Relaxed structures from a DFT study of a Ga vacancy near the interface of Al2O3 on GaN(0001)

They can include metastable forms and reference structures, such as a clean host or a free molecule. Learned potentials proposed many of the starting structures, and made any amorphous part.

A periodic cell (Al52Ga74H4N75O79, charge +2, net moment 1 μB), relaxed in r2SCAN:
284
Lattice="11.4785 0 0 -0.4415 11.47 0 -0.3313 -0.3754 23.6772" pbc="T T T"
N 2.534 3.983 0.046
N 0.815 10.069 0.048
N 8.747 2.446 0.106
N 10.975 4.774 0.11
N 7.898 5.482 0.062
N 6.55 0.136 0.235
N 0.342 1.671 0.176
N 6.992 8.525 0.188
N 4.827 6.224 0.264
N 10.08 7.823 0.301
N 3.916 9.292 0.261
N 9.169 10.883 0.278
N 1.764 7.048 0.351
Ga 5.171 1.452 0.655
Ga 2.164 2.173 0.67
Ga 10.485 2.998 0.746
Ga 7.363 3.721 0.652
Ga 4.321 4.41 0.713
Ga 2.559 10.596 0.748
Ga 8.31 0.721 0.834
Ga 1.243 5.214 0.78
Ga 9.618 5.993 0.791
Ga 6.638 6.725 0.821
Ga 0.377 8.345 0.832
Ga 5.689 9.801 0.831
Ga 10.98 11.325 0.784
Ga 3.577 7.495 0.925
Ga 8.724 9.084 0.875
N 4.218 4.232 2.63
N 5.199 1.4 2.659
N 2.087 2.166 2.655
N 10.492 2.968 2.705
N 7.382 3.787 2.66
N 1.209 5.255 2.74
N 9.618 6.028 2.746
N 2.555 10.584 2.724
N 10.954 11.361 2.733
N 8.284 0.705 2.767
N 0.385 8.329 2.776
N 8.742 9.098 2.801
N 5.67 9.783 2.776
N 3.565 7.42 3.002
Ga 3.431 0.935 3.33
Ga 0.33 1.684 3.349
Ga 5.667 3.189 3.311
Ga 7.774 5.622 3.254
Ga 6.997 8.47 3.345
Ga 6.529 0.16 3.364
Ga 8.714 2.513 3.353
Ga 2.479 3.939 3.353
Ga 10.908 4.735 3.377
Ga 10.065 7.809 3.378
Ga 3.903 9.416 3.445
Ga 0.793 10.118 3.414
Ga 9.175 10.899 3.389
Ga 1.571 6.996 3.458
N 4.366 6.479 3.631
N 4.427 6.425 4.919
N 7.801 5.54 5.24
N 6.504 0.191 5.308
N 3.403 0.968 5.29
N 0.322 1.706 5.308
N 8.716 2.49 5.308
N 5.633 3.243 5.264
N 2.495 4.005 5.303
N 10.912 4.755 5.329
N 10.024 7.824 5.329
N 6.927 8.593 5.301
N 9.16 10.901 5.336
N 1.574 7.059 5.369
N 3.839 9.423 5.358
N 0.759 10.124 5.353
Ga 5.168 1.452 5.942
Ga 7.391 3.754 5.931
Ga 4.272 4.442 5.859
Ga 9.602 6.035 5.949
Ga 11.364 -0.062 6.001
Ga 8.271 0.704 5.963
Ga 2.07 2.208 5.977
Ga 10.482 2.969 5.98
Ga 1.177 5.264 6.014
Ga 6.696 6.862 5.994
Ga 3.285 7.693 5.969
Ga 0.277 8.362 6.015
Ga 8.736 9.127 5.969
Ga 5.62 9.898 5.976
Ga 2.499 10.689 5.999
N 4.298 4.56 7.784
N -0.098 -0.078 7.947
N 8.273 0.688 7.908
N 5.155 1.476 7.879
N 2.078 2.221 7.925
N 10.498 2.968 7.931
N 7.396 3.763 7.874
N 9.575 6.037 7.895
N 6.508 6.832 7.868
N 3.399 7.596 7.874
N 8.736 9.107 7.91
N 5.614 9.903 7.904
N 2.506 10.652 7.93
N 1.188 5.278 7.959
N 0.316 8.335 7.95
Ga 8.72 2.468 8.542
Ga 5.617 3.261 8.483
Ga 2.552 4.002 8.527
Ga 4.734 6.324 8.48
Ga 6.958 8.656 8.535
Ga 3.843 9.394 8.549
Ga 6.494 0.233 8.563
Ga 3.405 0.955 8.59
Ga 0.326 1.686 8.637
Ga 10.874 4.76 8.587
Ga 7.827 5.53 8.57
Ga 1.642 7.074 8.588
Ga 10.035 7.802 8.596
Ga 0.763 10.107 8.635
Ga 9.174 10.9 8.591
N 5.612 3.274 10.405
N 4.765 6.338 10.389
N 6.971 8.682 10.449
N 6.469 0.272 10.499
N 3.384 0.938 10.531
N 8.725 2.47 10.471
N 2.594 3.995 10.476
N 10.858 4.76 10.548
N 7.795 5.55 10.513
N 10.048 7.766 10.537
N 3.838 9.39 10.473
N 9.2 10.901 10.531
N 0.327 1.649 10.619
N 1.685 7.045 10.552
N 0.781 10.033 10.584
Ga 7.375 3.731 11.049
Ga 1.211 5.229 11.001
Ga 4.364 4.574 11.068
Ga 6.493 6.885 11.079
Ga 3.475 7.606 11.09
Ga 8.759 9.126 11.11
Ga 5.614 9.946 11.071
Ga 8.263 0.689 11.184
Ga 5.125 1.541 11.168
Ga 2.108 2.228 11.185
Ga 10.461 2.943 11.152
Ga 2.521 10.624 11.215
Ga 9.522 6.034 11.284
Ga 0.321 8.249 11.262
Ga -0.525 11.285 11.322
H 8.292 0.635 12.716
O 1.103 5.037 12.825
O 6.586 7.402 12.834
O 4.759 1.959 12.943
O 7.314 3.368 12.863
O 4.785 4.792 12.899
O 3.894 7.524 12.879
O 9.076 8.971 12.929
O 5.324 10.026 12.877
O 1.841 2.458 13.012
O 10.4 3.013 13.08
O 9.035 6.136 13.132
O 0.222 7.851 13.149
O -0.253 10.72 13.111
O 2.548 10.824 13.085
Al 5.612 3.315 13.748
Al 8.145 7.678 13.674
Al 0.529 3.591 13.788
Al 5.301 8.415 13.811
Al 8.726 2.907 13.894
Al 4.051 6.083 13.905
Al 0.856 6.388 13.935
Al 4.149 10.931 13.956
Al 10.574 9.203 14.09
Al 1.141 11.106 14.331
Al 2.887 2.376 14.468
O 2.453 6.191 14.742
O 8.682 1.331 14.755
O -0.259 5.243 14.839
Al 9.365 5.741 14.913
O 6.974 8.634 14.855
O 5.568 0.487 15.007
O 4.142 3.588 14.983
O 4.263 9.445 14.974
O 5.089 6.873 15.064
O 9.647 7.629 15.102
O 3.101 0.717 15.182
O 0.467 0.754 15.236
O 6.682 2.979 15.211
O 8.985 4.033 15.179
O 0.714 9.57 15.229
O 9.457 10.262 15.234
O 1.405 3.123 15.323
Al 10.183 0.52 15.389
Al 7.054 1.178 15.594
O 7.548 5.959 15.664
Al 7.971 9.653 15.944
Al 6.511 7.332 16.128
Al 7.468 4.234 16.276
Al 4.532 0.849 16.499
Al 2.475 6.515 16.482
Al 0.673 2.023 16.646
Al -0.098 5.146 16.645
O 7.26 11.098 16.569
Al 4.329 3.958 16.712
Al 4.106 9.183 16.664
O 10.354 1.55 16.817
O 0.767 6.649 16.817
O 2.656 8.219 16.849
Al 0.973 8.967 16.877
O 9.768 5.838 16.979
Al 9.608 7.619 17.023
O 7.97 8.288 17.092
O 6.169 1.459 17.211
O 3.817 2.362 17.279
O 5.914 4.522 17.343
O 3.203 5.204 17.411
O 5.353 8.069 17.359
O 10.752 8.901 17.443
O 0.157 3.651 17.515
O 4.011 10.767 17.477
O 8.504 3.836 17.772
Al 9.501 2.442 18.038
Al 7.13 0.354 18.085
O 1.539 1.42 18.162
O 1.558 9.811 18.465
Al 9.072 5.366 18.704
O 8.494 1.155 18.763
Al 3.29 2.292 18.965
O 9.696 7.213 19.034
Al 5.082 7.667 19.06
Al 10.285 9.307 19.119
Al 1.55 -0.052 19.19
Al 5.895 4.623 19.159
O 5.917 10.782 19.277
O -0.618 11.028 19.29
Al 0.329 3.468 19.372
O 2.173 3.672 19.432
Al 2.941 5.325 19.384
O 4.66 5.997 19.411
O 8.7 10.112 19.415
Al 4.107 10.629 19.375
O 10.554 2.214 19.472
O 10.701 4.95 19.491
O 1.666 6.628 19.452
O 3.759 8.794 19.455
O 3.414 0.572 19.621
Al 9.88 0.502 19.684
O 4.829 3.257 19.671
O 7.528 5.2 19.705
Al 1.953 8.433 19.66
Al -0.196 6.665 19.842
Al 7.121 9.672 19.887
O 6.494 8.08 19.967
O 0.121 8.502 20.098
O 1.592 -0.315 21.138
O 6.746 2.056 21.336
O 0.533 3.588 21.31
O 3.064 5.153 21.348
O 9.348 0.63 21.419
O 3.986 10.579 21.372
Al 5.253 2.913 21.524
O 2.045 8.603 21.501
O 3.427 2.258 21.56
O 8.96 3.851 21.589
O 5.819 4.751 21.578
Al 7.609 5.12 21.618
O 10.814 6.315 21.586
Al 3.176 0.427 21.668
O 8.038 6.902 21.745
O 7.246 9.736 21.666
Al 2.246 3.623 21.809
O 4.846 7.608 21.806
O 10.044 9.252 21.769
Al 0.486 9.566 21.765
Al 8.357 2.121 21.89
Al 10.617 4.508 21.886
Al 6.644 8.043 21.893
Al 4.508 5.869 22.039
Al 3.665 8.958 22.048
Al 9.648 7.517 22.147
Al 8.778 10.468 22.129
H -0.019 1.275 22.831
H 6.251 -0.282 22.89
H 1.505 6.739 23.009
N 5.283 2.826 23.637
N 3.103 0.477 23.659

A periodic cell (Al52Ga74H4N75O79, charge +2, net moment 1 μB), relaxed in r2SCAN:
284
Lattice="11.4785 0 0 -0.4415 11.47 0 -0.3313 -0.3754 23.6772" pbc="T T T"
N 2.488 4.003 0.039
N 0.762 10.094 0.031
N 8.711 2.455 0.122
N 10.915 4.797 0.118
N 7.795 5.512 0.144
N 6.515 0.154 0.235
N 0.302 1.688 0.177
N 6.916 8.503 0.229
N 3.864 9.356 0.228
N 4.656 6.283 0.286
N 1.663 7.083 0.285
N 10.007 7.833 0.306
N 9.119 10.876 0.291
Ga 5.135 1.472 0.649
Ga 2.128 2.198 0.667
Ga 7.324 3.725 0.678
Ga 4.266 4.439 0.725
Ga 2.504 10.643 0.725
Ga 8.275 0.725 0.845
Ga 10.453 3.015 0.754
Ga 1.201 5.247 0.752
Ga 9.542 6.008 0.802
Ga 6.452 6.714 0.833
Ga 0.302 8.372 0.814
Ga 5.638 9.819 0.828
Ga 10.933 11.34 0.778
Ga 8.651 9.075 0.892
Ga 3.416 7.61 0.986
N 4.266 4.252 2.642
N 5.187 1.405 2.652
N 2.092 2.199 2.652
N 10.504 2.988 2.715
N 7.404 3.716 2.691
N 1.248 5.309 2.712
N 2.512 10.636 2.696
N 10.929 11.378 2.727
N 8.27 0.674 2.779
N 9.593 6.028 2.763
N 0.336 8.348 2.757
N 8.691 9.066 2.823
N 5.606 9.803 2.774
N 6.322 6.716 3.008
Ga 3.425 0.945 3.322
Ga 0.344 1.698 3.345
Ga 5.674 3.162 3.328
Ga 2.513 3.979 3.337
Ga 1.723 7.105 3.309
Ga 3.792 9.306 3.291
Ga 6.492 0.164 3.368
Ga 8.744 2.46 3.371
Ga 10.96 4.764 3.373
Ga 7.911 5.41 3.426
Ga 10.059 7.805 3.399
Ga 0.773 10.13 3.386
Ga 9.172 10.883 3.396
Ga 6.95 8.634 3.487
N 5.191 6.277 3.628
N 5.081 6.283 4.931
N 6.536 0.179 5.312
N 3.447 0.943 5.284
N 0.372 1.7 5.303
N 8.769 2.463 5.324
N 5.688 3.22 5.28
N 2.563 3.995 5.287
N 10.987 4.75 5.324
N 7.93 5.492 5.34
N 1.715 7.042 5.27
N 10.094 7.809 5.344
N 3.895 9.34 5.259
N 0.803 10.113 5.329
N 9.215 10.892 5.34
N 7.022 8.633 5.39
Ga 4.33 4.433 5.859
Ga -0.063 -0.069 5.996
Ga 8.314 0.679 5.97
Ga 5.206 1.437 5.951
Ga 2.12 2.198 5.967
Ga 10.537 2.963 5.98
Ga 7.448 3.717 5.978
Ga 1.256 5.262 5.973
Ga 9.689 6.023 5.99
Ga 6.708 6.835 5.966
Ga 3.352 7.676 5.964
Ga 0.365 8.339 5.976
Ga 8.812 9.123 6.005
Ga 5.653 9.884 5.973
Ga 2.553 10.65 5.955
N 4.352 4.546 7.784
N -0.043 -0.09 7.943
N 8.32 0.67 7.913
N 5.199 1.46 7.884
N 2.127 2.21 7.917
N 10.547 2.956 7.933
N 7.446 3.741 7.906
N 1.248 5.27 7.93
N 9.645 6.026 7.922
N 6.578 6.819 7.871
N 3.47 7.569 7.854
N 0.387 8.313 7.92
N 8.804 9.097 7.936
N 5.653 9.888 7.901
N 2.563 10.627 7.895
Ga 5.662 3.244 8.491
Ga 2.603 3.991 8.521
Ga 4.813 6.304 8.478
Ga 7.012 8.634 8.524
Ga 3.894 9.381 8.545
Ga 6.539 0.216 8.562
Ga 3.446 0.935 8.579
Ga 0.377 1.675 8.634
Ga 8.771 2.449 8.554
Ga 10.936 4.746 8.588
Ga 7.883 5.525 8.571
Ga 1.699 7.051 8.579
Ga 10.103 7.792 8.601
Ga 0.818 10.088 8.616
Ga 9.228 10.891 8.598
N 5.648 3.264 10.407
N 4.808 6.326 10.386
N 7.012 8.672 10.444
N 6.51 0.256 10.496
N 3.419 0.925 10.523
N 8.763 2.455 10.481
N 2.63 3.985 10.474
N 10.902 4.746 10.549
N 7.839 5.539 10.517
N 1.726 7.033 10.543
N 10.097 7.758 10.541
N 3.874 9.378 10.467
N 9.243 10.895 10.534
N 0.368 1.641 10.618
N 0.823 10.022 10.572
Ga 7.412 3.721 11.05
Ga 1.251 5.218 11.005
Ga 4.4 4.563 11.066
Ga 6.537 6.875 11.075
Ga 3.516 7.592 11.082
Ga 8.8 9.116 11.103
Ga 5.655 9.931 11.064
Ga 8.301 0.674 11.19
Ga 5.165 1.525 11.158
Ga 2.147 2.218 11.192
Ga 10.498 2.931 11.153
Ga 2.556 10.615 11.215
Ga 9.562 6.024 11.285
Ga 0.364 8.242 11.262
Ga -0.484 11.277 11.315
H 8.322 0.612 12.721
O 1.111 5.04 12.829
O 6.603 7.393 12.832
O 4.798 1.936 12.925
O 7.325 3.363 12.864
O 4.793 4.782 12.901
O 3.909 7.515 12.874
O 9.093 8.97 12.926
O 5.345 10.013 12.868
O 1.848 2.465 13.019
O 10.406 3.01 13.081
O 9.053 6.134 13.13
O -0.23 10.72 13.106
O 2.564 10.829 13.088
O 0.24 7.854 13.15
Al 5.611 3.302 13.739
Al 8.16 7.679 13.672
Al 0.523 3.6 13.789
Al 5.314 8.402 13.806
Al 8.732 2.905 13.892
Al 4.056 6.075 13.903
Al 0.858 6.39 13.94
Al 4.173 10.915 13.937
Al 10.582 9.214 14.085
Al 1.144 11.119 14.342
Al 2.85 2.385 14.501
O 2.457 6.192 14.739
O 8.663 1.333 14.756
O -0.264 5.243 14.837
O 6.973 8.633 14.848
Al 9.359 5.737 14.912
O 5.543 0.487 15.01
O 4.124 3.58 14.977
O 4.271 9.438 14.965
O 5.092 6.868 15.062
O 9.637 7.627 15.101
O 3.063 0.73 15.202
O 0.444 0.763 15.235
O 6.662 2.981 15.213
O 8.975 4.031 15.18
O 0.702 9.579 15.233
O 9.447 10.266 15.228
O 1.378 3.135 15.334
Al 10.163 0.525 15.393
Al 7.031 1.182 15.594
O 7.544 5.962 15.668
Al 7.96 9.658 15.938
Al 6.505 7.336 16.129
Al 7.45 4.237 16.269
Al 4.503 0.852 16.499
Al 2.465 6.526 16.476
Al -0.108 5.156 16.644
O 7.24 11.098 16.565
Al 0.64 2.032 16.652
Al 4.302 3.962 16.705
Al 4.095 9.189 16.656
O 10.325 1.559 16.82
O 0.751 6.672 16.788
O 2.644 8.228 16.848
Al 0.95 8.959 16.876
O 9.758 5.839 16.984
Al 9.587 7.618 17.018
O 7.953 8.293 17.088
O 6.143 1.457 17.21
O 3.791 2.37 17.282
O 5.885 4.533 17.328
O 3.168 5.202 17.404
O 5.338 8.075 17.358
O 10.725 8.901 17.445
O 0.128 3.664 17.524
O 3.985 10.77 17.473
O 8.471 3.844 17.775
Al 9.465 2.446 18.041
Al 7.102 0.347 18.081
O 1.504 1.429 18.161
O 1.523 9.818 18.462
Al 9.032 5.371 18.71
O 8.459 1.157 18.762
Al 3.254 2.307 18.966
O 9.651 7.216 19.034
Al 5.851 4.64 19.138
Al 5.048 7.676 19.058
Al 10.242 9.316 19.114
Al 1.51 -0.044 19.184
O 5.885 10.784 19.279
O -0.662 11.037 19.284
Al 0.284 3.48 19.381
O 2.129 3.68 19.437
Al 2.898 5.335 19.38
O 4.616 6.009 19.395
O 1.616 6.639 19.439
O 8.657 10.116 19.43
Al 4.071 10.639 19.372
O 10.512 2.222 19.48
O 10.653 4.956 19.508
O 3.722 8.802 19.455
O 3.379 0.588 19.614
Al 9.838 0.508 19.694
O 4.792 3.285 19.673
O 7.475 5.2 19.713
Al 1.912 8.443 19.655
Al -0.244 6.677 19.849
Al 7.078 9.671 19.905
O 6.453 8.08 19.979
O 0.075 8.514 20.097
O 1.552 -0.298 21.127
O 6.7 2.095 21.349
O 0.48 3.602 21.319
O 2.999 5.176 21.332
O 9.293 0.635 21.429
O 3.949 10.603 21.355
Al 5.205 2.949 21.535
O 2.001 8.621 21.489
O 3.388 2.284 21.551
O 8.897 3.876 21.618
O 5.743 4.793 21.625
Al 7.535 5.131 21.627
O 10.76 6.332 21.59
Al 3.139 0.451 21.654
O 7.197 9.729 21.688
Al 2.198 3.641 21.803
O 7.98 6.899 21.766
O 4.792 7.627 21.809
O 9.993 9.257 21.769
Al 0.44 9.581 21.754
Al 8.311 2.135 21.906
Al 10.563 4.527 21.892
Al 6.586 8.039 21.918
Al 3.62 8.985 22.029
Al 4.411 5.904 22.068
Al 8.73 10.471 22.14
Al 9.59 7.526 22.152
H -0.054 1.296 22.832
H 6.221 -0.266 22.891
H 1.428 6.779 22.946
N 3.064 0.514 23.642
N 5.239 2.855 23.652

A periodic cell (Al52Ga74H4N75O79, charge +2, net moment 1 μB), relaxed in r2SCAN:
284
Lattice="11.4785 0 0 -0.4415 11.47 0 -0.3313 -0.3754 23.6772" pbc="T T T"
N 5.576 3.196 -0.001
N 8.721 2.453 0.123
N 2.505 3.96 0.067
N 10.937 4.785 0.129
N 7.817 5.502 0.135
N 0.79 10.054 0.051
N 6.538 0.146 0.223
N 0.306 1.66 0.177
N 4.726 6.159 0.247
N 6.946 8.501 0.224
N 3.909 9.299 0.248
N 10.052 7.813 0.327
N 9.139 10.865 0.293
N 1.747 7.05 0.352
Ga 5.143 1.434 0.652
Ga 2.132 2.141 0.665
Ga 7.328 3.72 0.676
Ga 2.537 10.583 0.74
Ga 8.295 0.721 0.843
Ga 10.463 3.001 0.757
Ga 4.271 4.354 0.796
Ga 1.22 5.217 0.778
Ga 9.556 5.993 0.82
Ga 6.481 6.714 0.814
Ga 5.675 9.824 0.835
Ga 10.955 11.308 0.789
Ga 3.567 7.508 0.905
Ga 0.357 8.331 0.851
Ga 8.685 9.063 0.896
N 5.159 1.425 2.644
N 2.093 2.159 2.64
N 10.482 2.982 2.712
N 7.307 3.752 2.678
N 1.275 5.237 2.729
N 2.547 10.57 2.711
N 10.957 11.353 2.736
N 8.291 0.711 2.772
N 9.544 6.02 2.779
N 0.423 8.282 2.793
N 8.724 9.072 2.823
N 5.668 9.912 2.772
N 6.179 6.852 2.946
N 3.766 7.443 2.951
Ga 5.506 3.244 3.243
Ga 3.415 0.914 3.326
Ga 0.335 1.694 3.349
Ga 2.637 3.928 3.266
Ga 6.518 0.246 3.376
Ga 8.699 2.507 3.366
Ga 10.936 4.745 3.383
Ga 7.768 5.476 3.406
Ga 1.716 6.971 3.443
Ga 10.076 7.792 3.408
Ga 3.931 9.438 3.42
Ga 0.796 10.095 3.415
Ga 9.182 10.898 3.401
N 4.877 6.719 3.547
Ga 6.957 8.68 3.461
N 4.809 6.479 4.964
N 5.628 3.276 5.216
N 2.558 4.018 5.238
N 6.523 0.235 5.316
N 3.422 0.963 5.279
N 0.349 1.721 5.301
N 8.735 2.507 5.313
N 10.952 4.774 5.325
N 7.846 5.549 5.319
N 10.073 7.83 5.346
N 3.885 9.424 5.337
N 0.788 10.125 5.348
N 9.193 10.916 5.341
N 1.682 7.061 5.351
N 6.986 8.664 5.37
Ga 4.309 4.515 5.831
Ga 5.176 1.488 5.931
Ga 2.106 2.228 5.949
Ga 7.397 3.759 5.939
Ga 6.59 6.87 5.922
Ga 3.416 7.657 5.925
Ga -0.08 -0.054 5.998
Ga 8.299 0.717 5.97
Ga 10.509 2.986 5.975
Ga 1.233 5.269 5.977
Ga 9.629 6.046 5.973
Ga 0.348 8.348 6.003
Ga 8.782 9.137 5.998
Ga 5.649 9.94 5.997
Ga 2.532 10.677 5.99
N 4.327 4.58 7.768
N 6.535 6.848 7.844
N 3.448 7.6 7.849
N -0.066 -0.068 7.944
N 8.302 0.698 7.911
N 5.176 1.494 7.869
N 2.106 2.236 7.903
N 10.523 2.978 7.925
N 7.413 3.767 7.875
N 1.225 5.283 7.931
N 9.612 6.046 7.908
N 0.359 8.336 7.94
N 8.78 9.12 7.93
N 5.64 9.924 7.917
N 2.536 10.658 7.921
Ga 8.743 2.481 8.539
Ga 5.634 3.277 8.479
Ga 2.585 4.014 8.513
Ga 7.844 5.553 8.543
Ga 4.779 6.338 8.479
Ga 6.988 8.654 8.518
Ga 3.871 9.398 8.54
Ga 6.518 0.251 8.561
Ga 3.427 0.965 8.577
Ga 0.356 1.698 8.625
Ga 10.91 4.769 8.577
Ga 1.689 7.076 8.564
Ga 10.076 7.81 8.597
Ga 0.793 10.11 8.626
Ga 9.205 10.913 8.595
N 5.63 3.284 10.4
N 4.789 6.344 10.388
N 6.996 8.688 10.439
N 6.492 0.28 10.498
N 3.403 0.946 10.522
N 8.745 2.481 10.468
N 2.615 4.002 10.468
N 10.884 4.765 10.54
N 7.817 5.558 10.497
N 1.711 7.05 10.537
N 10.076 7.774 10.538
N 3.859 9.395 10.467
N 9.224 10.913 10.535
N 0.351 1.659 10.611
N 0.805 10.04 10.579
Ga 7.394 3.743 11.043
Ga 1.234 5.236 10.994
Ga 10.481 2.95 11.142
Ga 4.384 4.582 11.062
Ga 6.519 6.892 11.067
Ga 3.498 7.61 11.083
Ga 8.782 9.133 11.101
Ga 5.639 9.949 11.057
Ga 8.285 0.7 11.18
Ga 5.147 1.548 11.158
Ga 2.13 2.237 11.184
Ga 2.542 10.632 11.209
Ga -0.059 -0.176 11.316
Ga 9.542 6.038 11.269
Ga 0.348 8.254 11.254
H 8.314 0.656 12.713
O 1.105 5.042 12.82
O 6.598 7.399 12.828
O 4.786 1.949 12.932
O 7.32 3.376 12.86
O 4.785 4.788 12.899
O 3.902 7.522 12.875
O 9.088 8.976 12.925
O 5.345 10.017 12.867
O 1.846 2.469 13.016
O 10.403 3.014 13.073
O 9.044 6.136 13.121
O 0.234 7.859 13.148
O -0.237 10.727 13.109
O 2.563 10.832 13.085
Al 5.612 3.312 13.739
Al 8.157 7.681 13.663
Al 0.524 3.599 13.782
Al 5.313 8.404 13.8
Al 8.73 2.901 13.883
Al 4.051 6.08 13.901
Al 0.855 6.391 13.931
Al 4.171 10.914 13.935
Al 10.584 9.213 14.079
Al 1.148 11.118 14.336
Al 2.862 2.385 14.489
O 2.452 6.19 14.739
O 8.671 1.33 14.758
O -0.266 5.242 14.832
Al 9.358 5.732 14.898
O 6.978 8.626 14.851
O 5.551 0.481 15.006
O 4.13 3.586 14.98
O 4.272 9.436 14.965
O 5.092 6.866 15.06
O 9.643 7.618 15.099
O 3.072 0.729 15.197
O 0.451 0.76 15.233
O 6.668 2.975 15.212
O 8.981 4.025 15.175
O 0.713 9.58 15.234
O 9.456 10.257 15.232
O 1.381 3.132 15.332
Al 10.17 0.517 15.39
Al 7.039 1.176 15.592
O 7.547 5.95 15.669
Al 7.969 9.648 15.94
Al 6.51 7.325 16.124
Al 7.462 4.226 16.272
Al 4.512 0.839 16.493
Al 2.465 6.508 16.479
Al 0.65 2.017 16.648
Al -0.109 5.132 16.638
O 7.25 11.089 16.564
Al 4.318 3.951 16.708
Al 4.1 9.171 16.652
O 10.337 1.534 16.828
O 0.759 6.634 16.813
O 2.647 8.213 16.847
Al 0.965 8.968 16.879
O 9.763 5.829 16.991
Al 9.602 7.609 17.01
O 7.966 8.283 17.091
O 6.151 1.445 17.211
O 3.801 2.356 17.274
O 5.9 4.517 17.341
O 3.187 5.194 17.412
O 5.345 8.059 17.359
O 10.744 8.887 17.448
O 0.125 3.642 17.527
O 3.992 10.754 17.472
O 8.488 3.827 17.776
Al 9.482 2.43 18.045
Al 7.113 0.336 18.081
O 1.524 1.406 18.16
O 1.543 9.801 18.472
Al 9.053 5.36 18.707
O 8.47 1.143 18.77
Al 3.248 2.276 18.947
O 9.676 7.209 19.046
Al 5.063 7.652 19.058
Al 10.256 9.288 19.122
Al 1.522 -0.066 19.193
Al 5.871 4.613 19.151
O 5.897 10.766 19.276
O -0.647 11.015 19.289
Al 0.296 3.463 19.385
O 2.138 3.655 19.428
Al 2.91 5.308 19.377
O 4.633 5.984 19.417
O 8.674 10.097 19.436
Al 4.084 10.616 19.369
O 10.529 2.202 19.486
O 10.668 4.939 19.52
O 1.637 6.617 19.454
O 3.739 8.777 19.462
O 3.392 0.565 19.622
Al 9.852 0.487 19.695
O 4.802 3.249 19.667
O 7.501 5.191 19.71
Al 1.931 8.421 19.665
Al -0.222 6.659 19.856
Al 7.092 9.656 19.903
O 6.463 8.064 19.986
O 0.099 8.497 20.108
O 1.568 -0.329 21.137
O 0.505 3.58 21.333
O 3.023 5.13 21.332
O 9.311 0.619 21.433
O 6.706 2.045 21.369
O 3.968 10.569 21.362
Al 5.214 2.908 21.51
O 2.026 8.59 21.506
O 3.405 2.249 21.57
O 8.919 3.855 21.619
O 5.789 4.734 21.588
Al 7.571 5.117 21.618
O 10.791 6.315 21.603
Al 3.156 0.413 21.659
O 7.216 9.716 21.686
Al 2.22 3.607 21.821
O 8.011 6.886 21.77
O 4.819 7.576 21.829
O 10.016 9.238 21.782
Al 0.462 9.551 21.768
Al 8.324 2.115 21.909
Al 10.586 4.51 21.899
Al 6.613 8.025 21.919
Al 4.458 5.835 22.031
Al 3.65 8.948 22.039
Al 8.749 10.454 22.142
Al 9.622 7.508 22.171
H -0.059 1.265 22.833
H 6.244 -0.261 22.878
H 1.493 6.751 23.01
N 3.079 0.461 23.646
